Relaxed surfaces of TiW7 (P4/mmm)

Miller indices refer to the conventional cell with roughly a = 4.5 Å, c = 6.4 Å. A slab's termination, or an adsorbate's site, needn't be the most stable one. Unless it was free, the lattice is the bulk crystal's, which may come from another functional.

A (001) slab (2 Ti and 14 W atoms), relaxed in RPBE with the first 10 atoms held:
16
Lattice="4.5166 0 0 0 4.5166 0 0 0 25.9042" pbc="T T F"
Ti 0 0 6.082
W 2.258 2.258 6.322
W 2.258 0 7.679
W 0 2.258 7.679
W 0 0 9.311
W 2.258 2.258 9.311
W 2.258 0 10.902
W 0 2.258 10.902
Ti 0 0 12.502
W 2.258 2.258 12.502
W 2.258 0 14.094
W 0 2.258 14.094
W 0 0 15.708
W 2.258 2.258 15.73
W 2.258 0 17.152
W 0 2.258 17.152

A (001) slab (2 Ti and 14 W atoms), relaxed in RPBE with the first 10 atoms held:
16
Lattice="4.5166 0 0 0 4.5166 0 0 0 25.9042" pbc="T T F"
W 2.258 0 6.247
W 0 2.258 6.247
W 0 0 7.692
W 2.258 2.258 7.67
W 2.258 0 9.303
W 0 2.258 9.303
Ti 0 0 10.902
W 2.258 2.258 10.902
W 2.258 0 12.502
W 0 2.258 12.502
W 0 0 14.089
W 2.258 2.258 14.065
W 2.258 0 15.715
W 0 2.258 15.715
W 2.258 2.258 17.07
Ti 0 0 17.312

A (001) slab with H added as an adsorbate (1 H, 4 Ti and 28 W atoms), relaxed in RPBE with the first 20 atoms held:
33
Lattice="4.5166 4.5166 0 -4.5166 4.5166 0 0 0 25.9042" pbc="T T F"
W 0 2.258 6.247
W -2.258 4.517 6.247
W 2.258 4.517 6.247
W 0 6.775 6.247
W 0 0 7.692
W -2.258 2.258 7.67
W 2.258 2.258 7.67
W 0 4.517 7.692
W 0 2.258 9.303
W -2.258 4.517 9.303
W 2.258 4.517 9.303
W 0 6.775 9.303
Ti 0 0 10.902
W -2.258 2.258 10.902
W 2.258 2.258 10.902
Ti 0 4.517 10.902
W 0 2.258 12.502
W -2.258 4.517 12.502
W 2.258 4.517 12.502
W 0 6.775 12.502
W 2.252 2.252 14.078
W 0.01 4.526 14.089
W 4.512 4.512 14.098
W 2.25 6.767 14.057
W 0.001 2.268 15.695
W -2.249 4.518 15.695
W 2.27 4.518 15.719
W 0.002 6.787 15.719
W 2.219 6.736 17.059
W 2.097 2.097 17.176
Ti 0.095 4.612 17.262
Ti 0.089 0.089 17.403
H 1.219 1.219 18.571

A (001) slab with H added as an adsorbate (1 H, 4 Ti and 28 W atoms), relaxed in RPBE with the first 20 atoms held:
33
Lattice="4.5166 4.5166 0 -4.5166 4.5166 0 0 0 25.9042" pbc="T T F"
Ti 0 0 6.082
Ti 0 4.517 6.082
W -2.258 2.258 6.322
W 2.258 2.258 6.322
W 0 2.258 7.679
W -2.258 4.517 7.679
W 2.258 4.517 7.679
W 0 6.775 7.679
W 0 0 9.311
W -2.258 2.258 9.311
W 2.258 2.258 9.311
W 0 4.517 9.311
W 0 2.258 10.902
W -2.258 4.517 10.902
W 2.258 4.517 10.902
W 0 6.775 10.902
Ti 0 0 12.502
W -2.258 2.258 12.502
W 2.258 2.258 12.502
Ti 0 4.517 12.502
W 0.008 2.245 14.109
W -2.271 4.525 14.109
W 2.247 4.526 14.108
W 0.01 6.763 14.108
W -2.231 2.285 15.71
W 2.276 2.276 15.7
W -0.025 4.492 15.677
W 4.504 4.504 15.673
W 2.05 4.704 17.218
W 0.188 6.567 17.218
W 0.216 2.049 17.271
W -2.468 4.733 17.271
H 1.13 1.13 18.692

A (001) slab with H added as an adsorbate (1 H, 4 Ti and 28 W atoms), relaxed in RPBE with the first 20 atoms held:
33
Lattice="4.5166 4.5166 0 -4.5166 4.5166 0 0 0 25.9042" pbc="T T F"
W 0 2.258 6.247
W -2.258 4.517 6.247
W 2.258 4.517 6.247
W 0 6.775 6.247
W 0 0 7.692
W -2.258 2.258 7.67
W 2.258 2.258 7.67
W 0 4.517 7.692
W 0 2.258 9.303
W -2.258 4.517 9.303
W 2.258 4.517 9.303
W 0 6.775 9.303
Ti 0 0 10.902
W -2.258 2.258 10.902
W 2.258 2.258 10.902
Ti 0 4.517 10.902
W 0 2.258 12.502
W -2.258 4.517 12.502
W 2.258 4.517 12.502
W 0 6.775 12.502
W 2.256 2.258 14.071
W 0.004 4.523 14.094
W 2.236 6.775 14.065
W 0.004 9.027 14.094
W -0.016 2.258 15.674
W -2.245 4.524 15.716
W 2.272 4.509 15.716
W 0.004 6.775 15.728
W 2.068 2.258 17.147
W 2.161 6.775 17.07
Ti 0.129 4.426 17.343
Ti -4.387 4.607 17.343
H 1.104 2.258 18.71

A (001) slab with OH added as an adsorbate (1 H, 1 O, 4 Ti and 28 W atoms), relaxed in RPBE with the first 20 atoms held:
34
Lattice="4.5166 4.5166 0 -4.5166 4.5166 0 0 0 25.9042" pbc="T T F"
W 0 2.258 6.247
W -2.258 4.517 6.247
W 2.258 4.517 6.247
W 0 6.775 6.247
W 0 0 7.692
W -2.258 2.258 7.67
W 2.258 2.258 7.67
W 0 4.517 7.692
W 0 2.258 9.303
W -2.258 4.517 9.303
W 2.258 4.517 9.303
W 0 6.775 9.303
Ti 0 0 10.902
W -2.258 2.258 10.902
W 2.258 2.258 10.902
Ti 0 4.517 10.902
W 0 2.258 12.502
W -2.258 4.517 12.502
W 2.258 4.517 12.502
W 0 6.775 12.502
W -2.249 2.266 14.05
W 0.004 0.005 14.097
W 2.263 2.263 14.076
W -0.01 4.506 14.085
W 0.006 2.246 15.722
W -2.273 4.525 15.725
W 2.252 4.51 15.694
W -0.003 6.768 15.692
W -2.237 2.292 17.045
Ti -0.083 4.429 17.226
W -2.12 6.905 17.186
Ti 4.429 4.446 17.442
O 3.329 3.396 18.866
H -0.639 7.306 19.394

A (001) slab with OH added as an adsorbate (1 H, 1 O, 4 Ti and 28 W atoms), relaxed in RPBE with the first 20 atoms held:
34
Lattice="4.5166 4.5166 0 -4.5166 4.5166 0 0 0 25.9042" pbc="T T F"
W 0 2.258 6.247
W -2.258 4.517 6.247
W 2.258 4.517 6.247
W 0 6.775 6.247
W 0 0 7.692
W -2.258 2.258 7.67
W 2.258 2.258 7.67
W 0 4.517 7.692
W 0 2.258 9.303
W -2.258 4.517 9.303
W 2.258 4.517 9.303
W 0 6.775 9.303
Ti 0 0 10.902
W -2.258 2.258 10.902
W 2.258 2.258 10.902
Ti 0 4.517 10.902
W 0 2.258 12.502
W -2.258 4.517 12.502
W 2.258 4.517 12.502
W 0 6.775 12.502
W 0 0 14.096
W -2.258 2.258 14.066
W 2.258 2.258 14.066
W 0 4.517 14.086
W 0 2.253 15.715
W -2.263 4.517 15.715
W 2.263 4.517 15.715
W 0 6.78 15.715
W -2.258 2.258 17.065
W 2.258 2.258 17.065
Ti 0 4.517 17.236
Ti 0 0 17.559
O 0 0 19.384
H 0 0 20.346

A (001) slab with OH added as an adsorbate (1 H, 1 O, 4 Ti and 28 W atoms), relaxed in RPBE with the first 20 atoms held:
34
Lattice="4.5166 4.5166 0 -4.5166 4.5166 0 0 0 25.9042" pbc="T T F"
Ti 0 0 6.082
Ti 0 4.517 6.082
W -2.258 2.258 6.322
W 2.258 2.258 6.322
W 0 2.258 7.679
W -2.258 4.517 7.679
W 2.258 4.517 7.679
W 0 6.775 7.679
W 0 0 9.311
W -2.258 2.258 9.311
W 2.258 2.258 9.311
W 0 4.517 9.311
W 0 2.258 10.902
W -2.258 4.517 10.902
W 2.258 4.517 10.902
W 0 6.775 10.902
Ti 0 0 12.502
W -2.258 2.258 12.502
W 2.258 2.258 12.502
Ti 0 4.517 12.502
W 0.007 2.245 14.106
W -2.272 4.523 14.106
W 2.249 4.529 14.107
W 0.012 6.766 14.107
W -2.224 2.292 15.713
W 2.273 2.273 15.697
W -0.033 4.483 15.679
W 4.512 4.512 15.685
W 2.05 4.7 17.204
W 0.183 6.567 17.204
W 0.217 2.074 17.281
W -2.442 4.734 17.281
O 1.113 1.113 19.006
H 1.661 1.661 19.59

A (001) slab (4 Ti and 28 W atoms), relaxed in RPBE with the first 20 atoms held:
32
Lattice="4.5166 4.5166 0 -4.5166 4.5166 0 0 0 25.9042" pbc="T T F"
Ti 0 0 6.082
Ti 0 4.517 6.082
W -2.258 2.258 6.322
W 2.258 2.258 6.322
W 0 2.258 7.679
W -2.258 4.517 7.679
W 2.258 4.517 7.679
W 0 6.775 7.679
W 0 0 9.311
W -2.258 2.258 9.311
W 2.258 2.258 9.311
W 0 4.517 9.311
W 0 2.258 10.902
W -2.258 4.517 10.902
W 2.258 4.517 10.902
W 0 6.775 10.902
Ti 0 0 12.502
W -2.258 2.258 12.502
W 2.258 2.258 12.502
Ti 0 4.517 12.502
W 0.01 2.244 14.111
W -2.273 4.527 14.111
W 2.245 4.527 14.111
W 0.011 6.761 14.111
W -2.239 2.278 15.713
W 2.278 2.278 15.711
W -0.018 4.498 15.679
W 4.498 4.498 15.682
W 0.177 2.074 17.221
W -2.442 4.694 17.221
W 2.071 4.691 17.221
W 0.175 6.588 17.221
